Relaxed surfaces of Li4MgGe (P-3m1)

Miller indices refer to the conventional cell with roughly a = 4.6 Å, c = 11.4 Å. A slab's termination, or an adsorbate's site, needn't be the most stable one. Unless it was free, the lattice is the bulk crystal's, which may come from another functional.

A (0001) slab (2 Ge, 8 Li and 2 Mg atoms), relaxed in r2SCAN with the first 4 atoms held:
12
Lattice="4.5659 0 0 -2.2829 3.9541 0 0 0 24.8201" pbc="T T F"
Mg 0 2.636 10.826
Ge 2.283 1.318 11.781
Li 0 0 12.577
Li 0 2.636 13.648
Li 0 0 7.027
Ge 0 2.636 8.076
Mg 2.283 1.318 8.696
Li 0 0 9.723
Li 2.283 1.318 14.552
Li 0 0 15.862
Li 0 2.636 16.647
Li 2.283 1.318 18.107

A (0001) slab (4 Ge, 16 Li and 4 Mg atoms, net moment 0.1 μB), relaxed in r2SCAN with the first 10 atoms held:
24
Lattice="4.5659 0 0 0 7.9083 0 0 0 25.891" pbc="T T F"
Li 0 0 10.94
Li 2.283 3.954 10.94
Mg 0 2.636 11.897
Mg 2.283 6.59 11.897
Ge 2.283 1.318 12.852
Ge 0 5.272 12.852
Li 0 0 13.648
Li 2.283 3.954 13.648
Li 0 2.636 14.719
Li 2.283 6.59 14.719
Li 2.283 1.305 7.475
Li 2.283 4.126 8.193
Li 0 7.755 8.328
Ge 0 2.549 8.974
Ge 2.283 6.66 9.117
Mg 0 5.25 9.817
Mg 2.283 1.319 10.087
Li 0 5.135 15.483
Li 2.283 1.429 15.633
Li 0 7.589 16.743
Li 2.283 4.547 17.129
Li 0 2.482 17.721
Li 2.283 0.002 18.456
Li 0 5.589 18.95

A (10-11) slab (12 Ge, 48 Li and 12 Mg atoms, net moment 0.9 μB), relaxed in r2SCAN:
72
Lattice="4.5659 0 0 0 24.4559 0 0 0 25.5451" pbc="T T F"
Li 0 3.209 6.672
Li 2.283 0.41 7.182
Li 0 13.271 7.157
Mg 2.283 10.618 7.563
Mg 0 23.079 7.704
Li 0 8.541 8.182
Li 2.283 21.258 8.246
Li 2.283 2.818 8.371
Li 0 18.735 8.45
Ge 0 1.298 8.546
Li 2.283 6.128 8.514
Ge 2.283 13.133 8.537
Li 2.283 15.761 8.657
Li 0 11.349 9.014
Li 0 3.958 9.31
Ge 2.283 8.689 9.637
Ge 0 21.053 9.693
Li 2.283 0.83 9.928
Li 0 13.662 9.886
Li 2.283 19.02 10.233
Li 0 6.643 10.373
Mg 2.283 11.453 10.644
Li 0 16.553 10.585
Mg 0 23.717 10.632
Li 2.283 4.216 10.985
Mg 2.283 21.625 11.149
Mg 0 9.277 11.152
Li 0 1.988 11.336
Li 2.283 14.228 11.287
Li 2.283 7.089 11.922
Li 0 19.373 11.87
Ge 0 11.89 12.203
Ge 2.283 24.156 12.32
Li 2.283 17.089 12.392
Li 0 4.842 12.616
Li 2.283 9.671 12.773
Li 0 21.899 12.773
Li 0 14.5 12.93
Li 2.283 2.253 13.154
Ge 2.283 19.641 13.225
Ge 0 7.451 13.342
Li 2.283 12.253 13.623
Li 0 24.425 13.675
Li 0 17.353 14.209
Li 2.283 5.114 14.258
Mg 0 10.064 14.393
Mg 2.283 22.172 14.396
Li 2.283 15.126 14.56
Mg 2.283 7.889 14.901
Mg 0 20.08 14.913
Li 0 2.788 14.96
Li 0 12.698 15.172
Li 2.283 0.321 15.312
Li 2.283 18.511 15.617
Li 0 5.68 15.659
Ge 2.283 10.652 15.908
Ge 0 22.744 15.852
Li 0 15.383 16.235
Li 0 7.993 16.531
Li 2.283 3.58 16.889
Ge 2.283 6.208 17.008
Li 2.283 13.214 17.031
Ge 0 18.043 17
Li 0 0.607 17.095
Li 2.283 16.523 17.174
Li 2.283 22.54 17.299
Li 0 10.8 17.363
Mg 0 20.719 17.841
Mg 2.283 8.723 17.982
Li 0 6.07 18.388
Li 2.283 18.931 18.363
Li 0 16.132 18.874

A (10-12) slab (8 Ge, 32 Li and 8 Mg atoms, net moment 0.2 μB), relaxed in r2SCAN:
48
Lattice="4.5659 0 0 0 14.0153 0 0 0 27.3709" pbc="T T F"
Li 0 3.271 7.156
Li 2.283 5.634 7.544
Mg 0 7.549 7.494
Li 2.283 9.327 7.486
Li 0 0.382 8.407
Li 2.283 11.625 8.843
Li 2.283 3.016 8.939
Ge 0 5.133 8.915
Ge 0 9.904 8.96
Li 2.283 9.316 10.238
Li 2.283 0.593 10.429
Mg 2.283 5.331 10.444
Li 0 12.123 10.353
Li 0 2.887 10.484
Mg 0 7.484 10.456
Ge 2.283 2.846 11.998
Li 0 5.076 12
Li 0 9.775 11.953
Li 2.283 12.032 12.036
Li 0 0.541 12.077
Ge 2.283 7.467 12.204
Li 0 7.303 13.637
Li 2.283 9.656 13.643
Li 2.283 0.647 13.733
Mg 0 2.819 13.665
Mg 2.283 5.131 13.706
Li 0 12.31 13.728
Ge 0 0.483 15.167
Li 2.283 7.409 15.294
Li 0 9.933 15.335
Li 2.283 2.874 15.371
Ge 0 5.104 15.373
Li 2.283 12.191 15.418
Mg 2.283 0.466 16.915
Mg 0 2.619 16.927
Li 2.283 5.064 16.887
Li 0 7.357 16.942
Li 2.283 9.842 17.017
Li 0 12.649 17.133
Li 0 4.934 18.431
Ge 2.283 12.061 18.411
Ge 2.283 2.817 18.456
Li 0 10.34 18.528
Li 2.283 7.568 18.964
Li 0 2.316 19.827
Mg 2.283 0.401 19.877
Li 0 12.639 19.885
Li 2.283 4.679 20.214

A (10-10) slab (6 Ge, 24 Li and 6 Mg atoms, net moment 0.2 μB), relaxed in r2SCAN with the first 16 atoms held:
36
Lattice="4.5659 0 0 0 11.571 0 0 0 26.1824" pbc="T T F"
Li 2.283 0 11.114
Li 2.283 2.709 11.114
Li 2.283 5.785 11.114
Li 2.283 8.862 11.114
Mg 0 0.958 12.432
Li 0 3.78 12.432
Li 0 6.908 12.432
Ge 0 9.658 12.432
Ge 2.283 1.913 13.75
Li 2.283 4.663 13.75
Li 2.283 7.791 13.75
Mg 2.283 10.613 13.75
Li 0 0 15.068
Li 0 2.709 15.068
Li 0 5.785 15.068
Li 0 8.862 15.068
Li 0 2.427 7.132
Li 0 9.459 7.168
Li 2.283 6.806 8.204
Mg 2.283 0.647 8.312
Li 2.283 3.477 8.606
Ge 2.283 9.494 8.567
Li 0 7.871 9.648
Ge 0 1.903 9.746
Li 0 4.673 9.69
Mg 0 10.635 9.76
Mg 2.283 0.922 16.427
Li 2.283 6.86 16.4
Li 2.283 3.707 16.51
Ge 2.283 9.622 16.518
Ge 0 1.981 17.608
Li 0 7.955 17.645
Mg 0 10.873 17.729
Li 0 4.63 17.891
Li 2.283 2.272 18.983
Li 2.283 6.168 19.219

A (01-14) slab (10 Ge, 40 Li and 10 Mg atoms, net moment 2.5 μB), relaxed in r2SCAN with the first 12 atoms held:
60
Lattice="4.5659 0 0 0 19.5973 0 0 0 23.9559" pbc="T T F"
Li 0 11.615 11.829
Li 0 8.334 11.85
Li 2.283 9.919 11.915
Ge 2.283 0.066 11.991
Li 2.283 3.295 12.04
Li 2.283 6.607 11.978
Ge 2.283 13.149 11.965
Mg 0 14.777 11.973
Li 2.283 16.406 11.978
Mg 0 18.035 11.983
Li 0 1.599 12.127
Li 0 4.881 12.106
Li 2.283 9.5 5.952
Li 0 5.921 6.656
Li 2.283 0.103 6.984
Li 2.283 4.177 7.059
Mg 0 11.589 7.135
Li 0 1.947 7.342
Li 2.283 16.1 7.269
Ge 2.283 6.926 7.442
Li 0 14.501 7.396
Mg 0 8.611 7.454
Ge 2.283 13.201 7.462
Li 0 17.972 7.623
Li 0 6.818 9.423
Li 2.283 5.28 9.519
Li 2.283 8.56 9.45
Mg 2.283 11.457 9.547
Li 2.283 1.623 9.62
Li 0 3.593 9.563
Li 0 13.059 9.592
Mg 2.283 14.755 9.697
Ge 0 16.384 9.672
Li 2.283 17.926 9.693
Li 0 0.051 9.785
Ge 0 9.94 9.893
Ge 0 3.275 14.063
Li 0 13.164 14.171
Li 2.283 11.592 14.336
Li 2.283 14.886 14.263
Ge 0 16.428 14.284
Mg 2.283 18.057 14.259
Li 0 0.156 14.364
Mg 2.283 1.757 14.409
Li 2.283 7.935 14.437
Li 0 9.621 14.393
Li 2.283 4.655 14.506
Li 0 6.397 14.532
Li 0 14.84 16.333
Ge 2.283 0.013 16.494
Mg 0 4.603 16.502
Ge 2.283 6.288 16.514
Li 0 11.268 16.614
Li 0 18.311 16.56
Li 2.283 16.712 16.687
Mg 0 1.626 16.821
Li 2.283 9.037 16.897
Li 2.283 13.111 16.971
Li 0 7.294 17.3
Li 2.283 3.714 18.004
